Relaxed structures from a DFT study of Si on In's site at the In core of the 30° Shockley partial in InP (F-43m)

They can include metastable forms and reference structures, such as a clean host or a free molecule. Learned potentials proposed many of the starting structures, and made any amorphous part.

The defect in the perfect supercell (In287P288Si, charge -1), relaxed in r2SCAN:
576
Lattice="21.7031 -20.4618 0 21.7031 20.4618 0 0 0 16.707" pbc="T T T"
P 21.703 -17.904 -0.001
In 24.116 -17.05 -0.001
P 16.88 -14.5 -0.001
P 24.119 -14.492 -0.001
In 19.291 -13.643 -0.001
In 26.53 -13.638 -0.001
P 12.057 -11.088 0
P 19.294 -11.085 -0.001
In 14.469 -10.233 0
In 21.705 -10.231 -0.001
In 28.948 -10.227 -0.001
P 14.469 -7.675 0
P 21.71 -7.672 0
In 9.644 -6.824 0.001
In 16.881 -6.822 0
In 24.122 -6.821 -0.001
P 9.645 -4.266 0
P 16.879 -4.263 0.001
P 24.114 -4.263 0.001
P 38.583 -4.258 0.008
In 4.823 -3.412 0
In 12.056 -3.413 0
In 19.29 -3.409 0.001
In 26.522 -3.408 0.002
P 4.822 -0.854 0
P 12.056 -0.854 0
P 26.523 -0.852 0.001
P 40.992 -0.853 0
P 19.289 -0.85 0.001
In 0.001 0.001 -0.001
In 7.234 -0.001 0
In 14.467 -0.002 0.001
In 21.701 0 0.002
In 28.933 0.001 0.002
In 36.172 -0.013 -0.001
P 7.234 2.558 0
P 14.468 2.558 0.001
P 21.701 2.559 0.002
P 28.937 2.556 0.001
In 9.644 3.409 -0.001
In 16.878 3.413 0.002
In 24.113 3.41 0.002
In 31.351 3.401 0
In 38.582 3.404 -0.001
P 9.644 5.971 0
P 16.878 5.975 0.002
P 24.113 5.967 0.002
P 31.35 5.959 0
In 12.055 6.81 0
In 19.293 6.817 0.001
In 26.526 6.819 0.001
In 33.761 6.816 0
P 12.052 9.376 0.008
P 19.292 9.377 0.003
P 26.525 9.376 0.001
In 21.706 10.228 0.001
In 28.938 10.227 0.001
P 21.696 12.787 0.002
P 28.934 12.785 0.001
In 24.111 13.64 0.002
P 24.113 16.197 0
In 19.301 17.056 0
In 34.941 -6.804 2.049
In 20.5 -17.05 2.088
P 20.5 -14.493 2.088
P 27.73 -14.496 2.088
In 15.675 -13.644 2.087
In 22.912 -13.64 2.087
P 15.676 -11.086 2.088
P 22.915 -11.082 2.086
P 30.14 -11.088 2.09
In 10.851 -10.235 2.089
In 18.087 -10.232 2.088
In 25.326 -10.23 2.086
P 10.85 -7.677 2.089
P 18.089 -7.674 2.088
P 25.345 -7.672 2.08
P 32.553 -7.684 2.094
In 13.263 -6.823 2.089
In 20.501 -6.82 2.088
In 27.762 -6.822 2.073
P 6.027 -4.267 2.089
P 13.262 -4.265 2.089
P 20.497 -4.261 2.09
P 27.734 -4.266 2.086
P 34.974 -4.259 2.094
In 8.439 -3.413 2.088
In 15.673 -3.412 2.089
In 22.907 -3.41 2.09
In 30.139 -3.409 2.095
In 37.385 -3.401 2.099
P 1.203 -0.855 2.087
P 8.439 -0.854 2.088
P 15.673 -0.852 2.089
P 22.907 -0.852 2.09
P 30.146 -0.856 2.086
P 37.38 -0.849 2.09
In 3.616 -0.002 2.088
In 10.85 -0.001 2.088
In 18.083 0.003 2.091
In 25.318 0 2.091
In 32.566 -0.03 2.074
In 39.793 0.004 2.091
P 32.562 2.532 2.08
P 3.615 2.556 2.088
P 10.851 2.559 2.087
P 18.083 2.563 2.091
P 25.319 2.557 2.091
P 39.79 2.559 2.088
In 6.027 3.407 2.089
In 13.262 3.41 2.088
In 20.496 3.411 2.091
In 27.731 3.409 2.09
In 34.967 3.403 2.086
P 13.261 5.972 2.089
P 20.495 5.969 2.091
P 27.731 5.966 2.09
P 34.967 5.961 2.087
In 8.437 6.814 2.091
In 22.908 6.819 2.091
In 30.145 6.814 2.089
In 15.662 6.85 2.074
P 15.649 9.425 2.057
P 22.905 9.378 2.091
P 30.143 9.373 2.09
In 10.843 10.219 2.099
In 18.076 10.236 2.08
In 25.319 10.228 2.09
P 18.032 12.795 2.057
P 25.314 12.786 2.09
In 20.464 13.641 2.074
In 27.728 13.637 2.09
P 20.492 16.197 2.089
In 22.908 17.05 2.088
P 14.456 12.796 4.141
P 21.703 -17.904 4.177
In 24.115 -17.052 4.176
P 16.882 -14.493 4.176
P 24.114 -14.495 4.176
In 19.294 -13.64 4.176
In 26.524 -13.644 4.177
P 12.059 -11.088 4.176
P 19.295 -11.082 4.176
P 26.525 -11.086 4.177
In 14.47 -10.233 4.176
In 21.707 -10.23 4.175
In 28.934 -10.235 4.18
P 14.471 -7.675 4.177
P 21.714 -7.672 4.174
P 28.942 -7.677 4.176
In 9.642 -6.825 4.178
In 16.883 -6.821 4.178
In 24.128 -6.822 4.17
In 31.346 -6.82 4.186
P 9.644 -4.266 4.177
P 16.88 -4.263 4.178
P 24.117 -4.264 4.176
P 31.35 -4.265 4.178
P 38.585 -4.261 4.18
In 4.821 -3.415 4.177
In 12.056 -3.413 4.177
In 19.291 -3.408 4.179
In 26.526 -3.413 4.177
In 33.757 -3.41 4.187
P 4.82 -0.857 4.176
P 12.056 -0.854 4.176
P 26.529 -0.856 4.177
P 33.765 -0.857 4.177
P 40.996 -0.851 4.178
P 19.289 -0.848 4.18
In 0.003 0.001 4.177
In 7.232 -0.005 4.177
In 14.467 0 4.177
In 21.701 0.001 4.179
In 28.939 -0.002 4.177
In 36.174 0.003 4.179
P 7.232 2.554 4.177
P 14.467 2.56 4.177
P 21.701 2.56 4.18
P 28.94 2.554 4.176
P 36.174 2.558 4.177
In 9.643 3.404 4.177
In 16.873 3.426 4.173
In 24.113 3.41 4.18
In 31.355 3.396 4.171
In 38.585 3.412 4.177
P 9.643 5.963 4.178
P 16.866 5.991 4.166
P 24.112 5.968 4.18
P 31.353 5.955 4.174
In 12.052 6.814 4.179
In 19.284 6.826 4.175
In 26.525 6.818 4.179
In 33.762 6.816 4.176
P 12.055 9.374 4.18
P 19.278 9.387 4.172
P 26.522 9.376 4.179
In 14.46 10.237 4.172
In 21.694 10.233 4.175
In 28.937 10.225 4.179
P 21.675 12.791 4.166
P 28.932 12.783 4.179
In 16.87 13.645 4.172
In 24.096 13.638 4.173
P 24.11 16.196 4.176
In 19.294 17.056 4.179
In 20.499 -17.05 6.265
P 20.498 -14.493 6.265
P 27.729 -14.498 6.265
In 15.677 -13.641 6.265
In 22.909 -13.641 6.265
P 15.678 -11.084 6.265
P 22.91 -11.084 6.265
P 30.14 -11.089 6.266
In 18.089 -10.23 6.265
In 25.32 -10.233 6.266
P 10.851 -7.678 6.265
P 18.094 -7.672 6.266
P 25.324 -7.675 6.266
P 32.559 -7.679 6.267
In 13.263 -6.823 6.265
In 20.508 -6.82 6.266
In 27.733 -6.822 6.266
In 34.966 -6.822 6.266
P 6.024 -4.268 6.265
P 13.262 -4.264 6.265
P 20.499 -4.262 6.266
P 27.733 -4.265 6.266
P 34.972 -4.266 6.267
In 8.437 -3.416 6.265
In 15.674 -3.41 6.266
In 22.91 -3.412 6.266
In 30.141 -3.41 6.267
In 37.38 -3.404 6.266
P 1.205 -0.854 6.265
P 8.437 -0.857 6.265
P 15.673 -0.85 6.266
P 22.91 -0.854 6.266
P 30.146 -0.855 6.266
P 37.38 -0.85 6.266
In 3.618 -0.003 6.265
In 10.849 -0.005 6.265
In 18.081 0.011 6.266
In 25.322 -0.003 6.266
In 32.556 -0.002 6.267
In 39.792 0.005 6.266
P 3.616 2.555 6.265
P 10.849 2.554 6.265
P 18.077 2.574 6.266
P 25.322 2.555 6.266
P 32.558 2.553 6.266
P 39.79 2.56 6.266
In 6.027 3.406 6.266
In 13.259 3.407 6.266
In 20.492 3.416 6.266
In 27.734 3.407 6.266
In 34.968 3.411 6.266
P 13.26 5.967 6.265
P 20.488 5.976 6.266
P 27.733 5.964 6.266
P 34.968 5.967 6.265
In 8.436 6.814 6.266
In 15.668 6.829 6.266
In 22.902 6.823 6.266
In 30.148 6.809 6.266
P 15.663 9.39 6.265
P 22.897 9.382 6.265
P 30.145 9.368 6.265
In 10.845 10.224 6.266
In 18.078 10.235 6.265
In 25.313 10.23 6.265
In 32.555 10.226 6.265
P 18.069 12.792 6.265
P 25.301 12.788 6.265
In 20.486 13.642 6.265
In 27.719 13.636 6.265
P 20.495 16.199 6.265
In 22.909 17.051 6.265
In 31.347 -6.82 8.348
In 33.758 -3.41 8.348
P 21.703 -17.904 8.354
In 24.115 -17.052 8.354
P 16.882 -14.493 8.354
P 24.114 -14.495 8.354
In 19.294 -13.64 8.354
In 26.524 -13.644 8.354
P 12.059 -11.088 8.354
P 19.295 -11.082 8.354
P 26.526 -11.086 8.354
In 14.47 -10.233 8.354
In 21.707 -10.23 8.355
In 28.934 -10.235 8.352
P 14.471 -7.675 8.353
P 21.714 -7.672 8.357
P 28.942 -7.677 8.356
In 9.642 -6.825 8.352
In 16.883 -6.821 8.353
In 24.128 -6.822 8.361
P 9.644 -4.266 8.353
P 16.88 -4.263 8.353
P 24.117 -4.264 8.356
P 31.351 -4.265 8.355
P 38.585 -4.261 8.351
In 4.82 -3.415 8.354
In 12.056 -3.413 8.353
In 19.291 -3.408 8.353
In 26.527 -3.413 8.356
P 4.82 -0.856 8.354
P 12.056 -0.854 8.354
P 26.529 -0.856 8.356
P 33.765 -0.857 8.356
P 40.996 -0.851 8.353
P 19.289 -0.848 8.351
In 0.003 0.001 8.354
In 7.232 -0.005 8.354
In 14.467 0 8.354
In 21.701 0.001 8.352
In 28.939 -0.002 8.355
In 36.174 0.003 8.352
P 7.232 2.554 8.354
P 14.466 2.56 8.354
P 21.701 2.56 8.352
P 28.94 2.554 8.356
P 36.174 2.558 8.354
In 9.643 3.404 8.354
In 16.873 3.426 8.358
In 24.113 3.41 8.353
In 31.355 3.396 8.362
In 38.586 3.413 8.354
P 9.643 5.964 8.353
P 16.866 5.991 8.364
P 24.112 5.968 8.352
P 31.353 5.955 8.357
In 12.052 6.814 8.352
In 19.284 6.826 8.356
In 26.525 6.818 8.352
In 33.762 6.816 8.355
P 12.055 9.374 8.351
P 19.278 9.387 8.359
P 26.523 9.376 8.352
In 14.461 10.237 8.359
In 21.694 10.233 8.356
In 28.937 10.225 8.352
P 14.457 12.795 8.39
P 21.676 12.791 8.364
P 28.932 12.783 8.351
In 16.87 13.645 8.358
In 24.096 13.638 8.358
P 24.11 16.196 8.354
In 19.295 17.056 8.352
In 20.5 -17.05 10.442
P 20.5 -14.492 10.443
P 27.73 -14.496 10.442
In 15.675 -13.644 10.443
In 22.912 -13.64 10.443
P 15.676 -11.086 10.443
P 22.915 -11.081 10.444
P 30.14 -11.088 10.441
In 10.851 -10.235 10.441
In 18.087 -10.232 10.443
In 25.326 -10.229 10.445
P 10.85 -7.677 10.441
P 18.089 -7.674 10.442
P 32.555 -7.684 10.438
In 13.262 -6.823 10.441
In 20.501 -6.82 10.443
P 6.027 -4.267 10.442
P 13.262 -4.265 10.442
P 20.496 -4.261 10.442
P 27.735 -4.266 10.447
P 34.975 -4.261 10.439
In 8.439 -3.413 10.442
In 15.673 -3.412 10.442
In 22.907 -3.409 10.442
In 30.139 -3.409 10.438
In 37.385 -3.401 10.432
P 1.203 -0.855 10.443
P 8.439 -0.854 10.443
P 15.673 -0.852 10.442
P 22.907 -0.852 10.442
P 30.146 -0.856 10.447
P 37.38 -0.849 10.441
In 3.616 -0.002 10.442
In 10.85 -0.001 10.442
In 18.083 0.003 10.441
In 25.318 0 10.441
In 39.793 0.004 10.44
P 3.615 2.556 10.443
P 10.851 2.558 10.443
P 18.083 2.563 10.44
P 25.319 2.558 10.442
P 39.79 2.559 10.442
In 6.027 3.407 10.442
In 13.262 3.41 10.442
In 20.496 3.411 10.441
In 27.73 3.409 10.442
In 34.967 3.403 10.445
P 13.261 5.972 10.442
P 20.495 5.97 10.44
P 27.731 5.966 10.441
P 34.967 5.961 10.444
In 8.437 6.814 10.44
In 22.908 6.82 10.441
In 30.145 6.815 10.442
P 22.905 9.378 10.44
P 30.143 9.373 10.441
In 10.844 10.219 10.432
In 18.076 10.237 10.45
In 25.319 10.229 10.441
P 25.314 12.786 10.44
In 27.729 13.637 10.441
P 20.492 16.198 10.442
In 22.908 17.05 10.442
P 25.345 -7.671 10.451
In 27.763 -6.822 10.459
In 34.944 -6.805 10.483
In 32.566 -0.03 10.459
P 32.562 2.532 10.452
In 15.662 6.85 10.457
P 15.65 9.424 10.473
P 18.033 12.795 10.473
In 20.465 13.641 10.457
P 21.703 -17.904 12.531
In 24.116 -17.05 12.531
P 16.88 -14.5 12.531
P 24.119 -14.491 12.531
In 19.291 -13.643 12.531
In 26.53 -13.638 12.532
P 12.057 -11.088 12.53
P 19.294 -11.085 12.531
P 26.538 -11.079 12.533
In 14.469 -10.233 12.53
In 21.705 -10.231 12.531
In 28.949 -10.228 12.532
P 14.469 -7.675 12.53
P 21.71 -7.672 12.531
In 9.644 -6.824 12.53
In 16.881 -6.822 12.53
In 24.122 -6.821 12.532
In 31.408 -6.804 12.535
P 9.645 -4.266 12.53
P 16.879 -4.263 12.53
P 24.114 -4.263 12.531
P 31.344 -4.26 12.536
P 38.583 -4.259 12.523
In 33.764 -3.471 12.536
In 4.824 -3.412 12.53
In 12.056 -3.413 12.53
In 19.29 -3.409 12.53
In 26.522 -3.408 12.53
P 4.822 -0.854 12.531
P 12.056 -0.854 12.53
P 26.524 -0.852 12.531
P 40.992 -0.853 12.531
P 19.289 -0.85 12.53
In 0 0.002 12.531
In 7.234 -0.001 12.531
In 14.467 -0.002 12.53
In 21.701 0 12.53
In 28.933 0.001 12.53
In 36.172 -0.013 12.532
P 36.171 2.544 12.533
P 7.234 2.558 12.531
P 14.468 2.558 12.53
P 21.701 2.559 12.53
P 28.937 2.556 12.531
In 9.644 3.409 12.531
In 16.878 3.412 12.529
In 24.113 3.41 12.53
In 31.351 3.401 12.532
In 38.582 3.404 12.532
P 9.645 5.971 12.531
P 16.878 5.974 12.529
P 24.113 5.968 12.53
P 31.35 5.959 12.531
In 12.055 6.81 12.53
In 19.293 6.818 12.53
In 26.526 6.819 12.53
In 33.761 6.816 12.531
P 12.053 9.377 12.523
P 19.292 9.377 12.528
P 26.524 9.376 12.53
In 21.706 10.229 12.53
In 28.938 10.227 12.53
P 21.696 12.787 12.529
P 28.934 12.785 12.53
In 24.112 13.64 12.529
P 24.113 16.198 12.53
In 19.301 17.056 12.53
P 28.995 -7.669 12.554
P 33.775 -0.908 12.555
In 14.441 10.258 12.576
In 16.847 13.658 12.577
P 14.351 12.872 12.729
In 20.489 -17.061 14.619
P 20.495 -14.502 14.619
P 27.749 -14.477 14.619
In 15.675 -13.644 14.619
In 22.907 -13.644 14.619
P 15.675 -11.087 14.619
P 22.912 -11.085 14.619
P 30.185 -11.041 14.619
In 10.851 -10.235 14.619
In 18.087 -10.232 14.619
In 25.323 -10.231 14.619
P 10.85 -7.677 14.619
P 18.088 -7.674 14.619
P 25.334 -7.673 14.619
P 32.79 -7.591 14.62
In 13.262 -6.823 14.619
In 20.5 -6.82 14.619
In 27.744 -6.819 14.62
Si 34.967 -6.821 14.619
P 34.967 -4.512 14.62
P 6.027 -4.266 14.619
P 13.262 -4.265 14.619
P 20.496 -4.262 14.619
P 27.728 -4.263 14.62
In 37.373 -3.47 14.619
In 8.439 -3.413 14.619
In 15.673 -3.411 14.619
In 22.906 -3.409 14.62
In 30.13 -3.403 14.62
P 1.207 -0.85 14.619
P 8.439 -0.855 14.619
P 15.673 -0.852 14.619
P 22.906 -0.852 14.62
P 30.141 -0.851 14.62
P 37.352 -0.906 14.619
In 3.621 0.004 14.619
In 10.85 -0.003 14.619
In 18.084 0.003 14.619
In 25.316 0.001 14.62
In 32.556 -0.015 14.62
In 39.771 -0.026 14.619
P 32.558 2.542 14.62
P 39.779 2.536 14.619
P 3.623 2.564 14.619
P 10.85 2.557 14.619
P 18.083 2.563 14.619
P 25.318 2.558 14.62
In 6.035 3.422 14.619
In 13.262 3.405 14.619
In 20.496 3.409 14.62
In 27.73 3.409 14.62
In 34.966 3.404 14.619
P 13.262 5.967 14.619
P 20.497 5.968 14.619
P 27.731 5.966 14.619
P 34.967 5.961 14.619
In 8.458 6.847 14.619
In 15.674 6.812 14.619
In 22.91 6.818 14.62
In 30.144 6.815 14.619
P 15.681 9.378 14.619
P 22.908 9.377 14.619
P 30.143 9.373 14.619
In 18.097 10.222 14.619
In 25.321 10.229 14.619
In 10.906 10.255 14.619
P 18.088 12.781 14.618
P 25.315 12.787 14.619
In 20.506 13.644 14.619
In 27.729 13.638 14.619
P 20.498 16.2 14.619
In 22.914 17.054 14.618
P 14.35 12.872 16.509
P 26.538 -11.079 16.705
P 28.994 -7.669 16.685
In 31.407 -6.805 16.704
P 31.344 -4.26 16.704
In 33.764 -3.472 16.703
P 33.775 -0.908 16.686
P 36.171 2.543 16.705
In 14.44 10.256 16.661
In 16.847 13.66 16.66
